Relaxed surfaces of Fe3Ga4Si (P-1)

Miller indices refer to the conventional cell with roughly a = 4.8 Å, b = 6.4 Å, c = 7.7 Å, alpha = 102.0°, beta = 101.8°, gamma = 99.2°. A slab's termination, or an adsorbate's site, needn't be the most stable one. Unless it was free, the lattice is the bulk crystal's, which may come from another functional.

A (10-1) slab (36 Fe, 48 Ga and 12 Si atoms), relaxed in r2SCAN:
96
Lattice="6.2309 0 0 -1.9975 15.1291 0 0 0 26.809" pbc="T T F"
Ga 1.292 6.035 7.007
Ga 3.409 13.6 7.007
Ga 5.23 4.813 7.054
Ga 1.116 12.378 7.054
Fe 4.21 0.535 7.442
Fe 0.096 8.099 7.442
Ga -0.25 2.204 7.492
Ga 1.867 9.769 7.492
Ga 3.044 2.745 7.794
Si 4.224 7.213 7.766
Ga -1.07 10.309 7.794
Si 0.11 14.778 7.766
Fe 1.048 4.118 8.502
Fe 3.164 11.682 8.502
Fe 3.283 5.187 8.557
Fe -0.831 12.751 8.557
Fe 2.06 7.486 8.832
Fe 4.177 15.051 8.832
Fe -0.301 6.216 9.25
Fe 1.816 13.78 9.25
Ga 4.113 1.16 9.783
Ga -0.001 8.724 9.783
Ga 0.78 2.098 9.884
Si 5.117 4.099 9.852
Ga 2.897 9.663 9.884
Si 1.003 11.664 9.852
Fe 2.931 3.268 10.443
Ga 4.006 7.204 10.41
Fe -1.183 10.832 10.443
Ga -0.108 14.769 10.41
Ga 1.776 5.504 10.52
Ga 3.892 13.068 10.52
Ga 5.922 0.369 11.678
Ga 1.808 7.933 11.678
Fe 4.816 2.577 11.757
Ga -0.441 6.007 11.793
Fe 0.702 10.141 11.757
Ga 1.676 13.571 11.793
Si 2.674 1.617 12.227
Ga 0.857 3.53 12.152
Si 4.79 9.181 12.227
Ga 2.974 11.095 12.152
Ga 3.622 4.618 12.547
Ga -0.492 12.183 12.547
Fe 1.604 5.967 13.123
Fe 3.997 7.142 13.131
Fe 3.72 13.532 13.123
Fe -0.117 14.707 13.131
Fe 4.35 0.422 13.678
Fe 0.513 1.597 13.686
Fe 0.236 7.987 13.678
Fe 2.63 9.162 13.686
Ga 4.726 2.946 14.262
Ga 0.611 10.511 14.262
Si -0.557 5.948 14.582
Si 1.56 13.512 14.582
Ga 1.26 4.034 14.657
Ga 3.376 11.599 14.657
Ga 2.558 1.558 15.016
Ga 4.675 9.122 15.016
Fe 3.531 4.988 15.052
Ga 2.426 7.196 15.131
Fe -0.583 12.553 15.052
Ga -1.688 14.76 15.131
Ga 0.341 2.061 16.288
Ga 2.458 9.625 16.288
Ga 4.341 0.36 16.399
Fe 5.417 4.297 16.366
Ga 0.227 7.925 16.399
Fe 1.303 11.861 16.366
Ga 1.336 5.466 16.925
Ga 3.453 13.031 16.925
Si 3.231 3.465 16.957
Ga 4.235 6.405 17.026
Si -0.884 11.03 16.957
Ga 0.121 13.97 17.026
Fe 2.418 1.349 17.559
Fe 4.535 8.913 17.559
Fe 0.056 0.079 17.977
Fe 2.173 7.643 17.977
Fe 5.064 2.378 18.252
Fe 1.069 3.447 18.307
Fe 0.95 9.943 18.252
Fe 3.186 11.011 18.307
Si 4.123 0.352 19.043
Ga 5.303 4.82 19.015
Si 0.009 7.916 19.043
Ga 1.189 12.384 19.015
Ga 2.367 5.361 19.317
Ga 4.483 12.925 19.317
Fe 4.138 7.03 19.367
Fe 0.023 14.594 19.367
Ga 0.825 1.529 19.802
Ga 3.117 2.751 19.755
Ga 2.941 9.094 19.802
Ga -0.997 10.316 19.755

A (100) slab (24 Fe, 32 Ga and 8 Si atoms), relaxed in r2SCAN with the first 36 atoms held:
64
Lattice="6.2309 0 0 -1.4832 7.4052 0 0 0 33.2245" pbc="T T F"
Ga 1.336 1.215 11.765
Ga 0.914 4.652 11.778
Ga 5.414 2.787 12.056
Ga -1.239 6.224 12.068
Ga 2.228 6.828 12.997
Fe 3.384 1.871 13.056
Ga 3.16 4.319 13.105
Fe 0.969 2.808 13.805
Fe -0.054 7.358 13.963
Si 5.51 0.987 14.174
Si 0.184 4.978 14.355
Fe 4.266 6.012 14.566
Fe 4.725 3.157 14.725
Ga 2.534 1.647 15.424
Fe 2.31 4.094 15.473
Ga 1.983 6.543 15.532
Ga 0.28 3.178 16.473
Ga -0.781 7.146 16.461
Ga 4.781 1.313 16.751
Ga 4.358 4.75 16.764
Ga 1.594 5.353 17.692
Fe 2.751 0.396 17.751
Ga 2.527 2.844 17.801
Fe 0.336 1.334 18.5
Fe -0.688 5.884 18.658
Si 3.394 6.918 18.869
Si -0.45 3.503 19.051
Fe 3.632 4.538 19.262
Fe 4.091 1.683 19.42
Ga 1.9 0.172 20.119
Fe 1.676 2.62 20.169
Ga 1.35 5.068 20.228
Ga 5.877 1.704 21.169
Ga 4.817 5.672 21.156
Ga 2.664 7.244 21.446
Ga 3.725 3.276 21.459
Ga 2.002 3.72 6.914
Ga -0.402 4.212 7.341
Ga 4.329 0.93 8.116
Fe 3.835 3.428 8.415
Ga 3.554 5.876 8.361
Fe 2.059 1.533 9.227
Si -0.179 2.448 9.331
Fe 1.487 4.252 9.321
Si 0.824 6.5 9.345
Fe 0.195 0.09 9.847
Fe -0.909 4.713 10.015
Ga 4.128 0.597 10.773
Ga 3.17 3.09 10.784
Fe 2.974 5.547 10.806
Ga 1.89 1.401 22.44
Fe 0.603 6.35 22.418
Ga 0.932 3.894 22.452
Fe 4.486 7.182 23.21
Fe 4.865 4.4 23.377
Fe 3.573 0.24 23.904
Si 5.24 2.043 23.895
Si 2.753 5.396 23.879
Fe 3.002 2.958 23.997
Fe 1.225 1.063 24.81
Ga 0.023 6.019 24.863
Ga 0.732 3.561 25.108
Ga 5.462 0.278 25.884
Ga 3.059 0.771 26.31

A (01-1) slab (24 Fe, 32 Ga and 8 Si atoms), relaxed in r2SCAN:
64
Lattice="8.7965 0 0 -3.166 9.4053 0 0 0 24.808" pbc="T T F"
Ga 7.082 1.945 7.745
Ga 2.275 2.763 7.653
Ga 5.499 6.647 7.745
Ga 0.692 7.465 7.653
Si 3.762 4.689 7.983
Si 2.179 9.391 7.983
Fe 6.097 4.293 8.505
Fe 4.514 8.996 8.505
Ga -0.216 3.759 8.659
Ga -1.799 8.461 8.659
Fe 0.699 1.365 8.89
Fe -0.884 6.067 8.89
Fe 3.325 0.439 9.347
Ga 4.899 2.325 9.271
Fe 1.742 5.142 9.347
Ga 3.316 7.027 9.271
Fe 3.894 4.513 10.338
Fe 2.311 9.215 10.338
Ga 7.505 1.219 10.381
Ga 2.539 2.562 10.359
Ga 5.922 5.922 10.381
Ga 0.956 7.264 10.359
Fe 6.645 3.583 10.792
Fe 5.062 8.286 10.792
Fe 1.218 0.619 11.258
Fe -0.365 5.322 11.258
Ga 0.222 2.956 11.393
Ga -1.361 7.659 11.393
Si 3.647 0.349 11.757
Si 2.064 5.051 11.757
Ga 5.943 1.462 12.369
Ga 4.633 3.534 12.439
Ga 4.36 6.164 12.369
Ga 3.05 8.236 12.439
Si 6.929 4.647 13.051
Si 5.346 9.349 13.051
Ga 1.558 2.039 13.415
Ga -0.025 6.742 13.415
Fe 0.562 4.376 13.55
Fe -1.021 9.079 13.55
Fe 3.931 1.412 14.016
Fe 2.348 6.115 14.016
Ga -0.759 2.434 14.449
Ga 3.072 3.776 14.427
Ga -2.342 7.136 14.449
Ga 1.489 8.479 14.427
Fe 6.682 0.483 14.47
Fe 5.099 5.185 14.47
Ga 5.678 2.671 15.537
Fe 7.252 4.556 15.461
Ga 4.095 7.373 15.537
Fe 5.668 9.259 15.461
Fe 1.081 3.631 15.918
Fe -0.502 8.333 15.918
Ga 1.996 1.237 16.148
Ga 0.413 5.939 16.148
Fe 4.479 0.702 16.303
Fe 2.896 5.405 16.303
Si 6.815 0.307 16.825
Si 5.232 5.009 16.825
Ga 3.494 3.051 17.063
Ga 1.911 7.753 17.063
Ga -0.495 2.233 17.155
Ga -2.078 6.935 17.155

A (10-1) slab (24 Fe, 32 Ga and 8 Si atoms), relaxed in RPBE:
64
Lattice="6.2931 0 0 -1.9573 15.4435 0 0 0 21.9539" pbc="T T F"
Ga 5.292 4.628 7.003
Ga 1.166 12.35 7.003
Ga 1.404 5.939 7.119
Ga 3.572 13.66 7.119
Fe 4.193 0.341 7.386
Ga -0.226 1.995 7.356
Fe 0.067 8.063 7.386
Ga 1.942 9.716 7.356
Ga 3.024 2.634 7.574
Ga -1.101 10.356 7.574
Si 4.174 7.293 7.783
Si 0.048 15.015 7.783
Fe 1.006 3.896 8.321
Fe 3.174 11.617 8.321
Fe 3.413 5.122 8.48
Fe -0.712 12.844 8.48
Fe 2.081 7.598 8.763
Fe 4.249 15.319 8.763
Fe -0.393 6.288 9.077
Fe 1.775 14.01 9.077
Ga 4.187 1.077 9.73
Ga 0.947 1.943 9.748
Si 5.26 4.042 9.705
Ga 0.062 8.799 9.73
Ga 3.115 9.665 9.748
Si 1.135 11.764 9.705
Fe 3 3.213 10.219
Ga 1.631 5.39 10.199
Fe -1.125 10.935 10.219
Ga 3.798 13.112 10.199
Ga 3.884 6.952 10.351
Ga -0.241 14.673 10.351
Ga -0.241 6.564 11.602
Ga 1.927 14.285 11.602
Fe 4.768 2.58 11.734
Fe 0.643 10.302 11.734
Ga 6.138 0.404 11.755
Ga 2.012 8.125 11.755
Si 2.508 1.751 12.249
Ga 0.528 3.85 12.205
Ga 3.581 4.716 12.224
Si 4.676 9.473 12.249
Ga 2.696 11.572 12.205
Ga -0.544 12.438 12.224
Fe 4.036 7.227 12.876
Fe -0.089 14.949 12.876
Fe 1.562 5.917 13.191
Fe 3.73 13.639 13.191
Fe 4.355 0.671 13.474
Fe 0.23 8.393 13.474
Fe 0.469 1.898 13.633
Fe 2.637 9.619 13.633
Si -0.531 6.222 14.171
Si 1.637 13.944 14.171
Ga 4.744 3.159 14.38
Ga 0.619 10.881 14.38
Ga 1.701 3.799 14.598
Fe 3.576 5.452 14.568
Ga 3.869 11.521 14.598
Fe -0.55 13.174 14.568
Ga 2.239 7.576 14.835
Ga -1.886 15.298 14.835
Ga 2.477 1.165 14.951
Ga 4.645 8.887 14.951

A (10-1) slab with N added as an adsorbate (24 Fe, 32 Ga, 1 N and 8 Si atoms, net moment 0.3 μB), relaxed in RPBE with the first 32 atoms held:
65
Lattice="6.2931 0 0 -1.9573 15.4435 0 0 0 21.9539" pbc="T T F"
Ga 5.292 4.628 5.753
Ga 1.166 12.35 5.753
Ga 1.404 5.939 5.869
Ga 3.572 13.66 5.869
Fe 4.193 0.341 6.136
Ga -0.226 1.995 6.106
Fe 0.067 8.063 6.136
Ga 1.942 9.716 6.106
Ga 3.024 2.634 6.324
Ga -1.101 10.356 6.324
Si 4.174 7.293 6.533
Si 0.048 15.015 6.533
Fe 1.006 3.896 7.071
Fe 3.174 11.617 7.071
Fe 3.413 5.122 7.23
Fe -0.712 12.844 7.23
Fe 2.081 7.598 7.513
Fe 4.249 15.319 7.513
Fe -0.393 6.288 7.827
Fe 1.775 14.01 7.827
Ga 4.187 1.077 8.48
Ga 0.947 1.943 8.498
Si 5.26 4.042 8.455
Ga 0.062 8.799 8.48
Ga 3.115 9.665 8.498
Si 1.135 11.764 8.455
Ga 1.631 5.39 8.949
Ga 3.798 13.112 8.949
Fe 3 3.213 8.969
Fe -1.125 10.935 8.969
Ga 3.884 6.952 9.101
Ga -0.241 14.673 9.101
Ga -0.239 6.557 10.324
Ga 1.941 14.292 10.362
Ga 6.151 0.423 10.527
Fe 4.775 2.585 10.481
Fe 0.632 10.302 10.485
Ga 2.034 8.157 10.557
Ga 0.572 3.822 10.885
Si 2.521 1.746 10.979
Ga 3.63 4.714 10.98
Si 4.673 9.483 11.002
Ga 2.673 11.593 10.989
Ga -0.53 12.446 10.978
Fe 4.084 7.212 11.648
Fe -0.067 14.946 11.615
Fe 1.601 5.918 11.783
Fe 3.752 13.654 11.951
Fe 0.197 8.362 12.24
Fe 4.369 0.735 12.25
Fe 0.544 1.905 12.372
Fe 2.68 9.647 12.415
Si -0.396 6.195 12.907
Si 1.656 13.988 12.928
Ga 0.635 10.855 13.131
Ga 4.929 3.184 13.151
Ga 1.653 3.866 13.286
Fe 3.533 5.446 13.346
Fe -0.533 13.193 13.323
Ga 3.878 11.552 13.363
Ga 2.201 7.561 13.515
Ga -1.843 15.325 13.576
Ga 2.512 1.265 13.694
Ga 4.649 8.935 13.667
N 5.215 5.029 14.022

A (10-1) slab with O added as an adsorbate (24 Fe, 32 Ga, 1 O and 8 Si atoms, net moment 0.3 μB), relaxed in RPBE with the first 32 atoms held:
65
Lattice="6.2931 0 0 -1.9573 15.4435 0 0 0 21.9539" pbc="T T F"
Ga 5.292 4.628 5.753
Ga 1.166 12.35 5.753
Ga 1.404 5.939 5.869
Ga 3.572 13.66 5.869
Fe 4.193 0.341 6.136
Ga -0.226 1.995 6.106
Fe 0.067 8.063 6.136
Ga 1.942 9.716 6.106
Ga 3.024 2.634 6.324
Ga -1.101 10.356 6.324
Si 4.174 7.293 6.533
Si 0.048 15.015 6.533
Fe 1.006 3.896 7.071
Fe 3.174 11.617 7.071
Fe 3.413 5.122 7.23
Fe -0.712 12.844 7.23
Fe 2.081 7.598 7.513
Fe 4.249 15.319 7.513
Fe -0.393 6.288 7.827
Fe 1.775 14.01 7.827
Ga 4.187 1.077 8.48
Ga 0.947 1.943 8.498
Si 5.26 4.042 8.455
Ga 0.062 8.799 8.48
Ga 3.115 9.665 8.498
Si 1.135 11.764 8.455
Ga 1.631 5.39 8.949
Ga 3.798 13.112 8.949
Fe 3 3.213 8.969
Fe -1.125 10.935 8.969
Ga 3.884 6.952 9.101
Ga -0.241 14.673 9.101
Ga -0.236 6.566 10.345
Ga 1.951 14.306 10.356
Fe 4.778 2.593 10.468
Ga 2.012 8.166 10.541
Fe 0.616 10.307 10.47
Ga 6.173 0.425 10.553
Ga 0.543 3.863 10.94
Si 2.506 1.765 10.973
Ga 3.595 4.724 10.974
Si 4.64 9.481 10.99
Ga 2.587 11.647 11.042
Ga -0.506 12.458 11.005
Fe 4.023 7.209 11.599
Fe -0.033 14.944 11.643
Fe 1.57 5.924 11.934
Fe 3.781 13.636 11.896
Fe 4.354 0.741 12.208
Fe 0.168 8.355 12.195
Fe 0.513 1.953 12.393
Fe 2.653 9.665 12.406
Si -0.541 6.216 12.907
Si 1.812 14.123 12.997
Ga 4.776 3.18 13.121
Ga 0.51 10.685 13.108
Fe 3.562 5.483 13.321
Ga 3.897 11.543 13.333
Ga 1.665 3.865 13.367
Fe -0.517 13.185 13.421
Ga -1.889 15.336 13.508
Ga 2.504 1.292 13.622
Ga 2.198 7.607 13.565
Ga 4.607 8.855 13.67
O 1.146 13.383 14.317
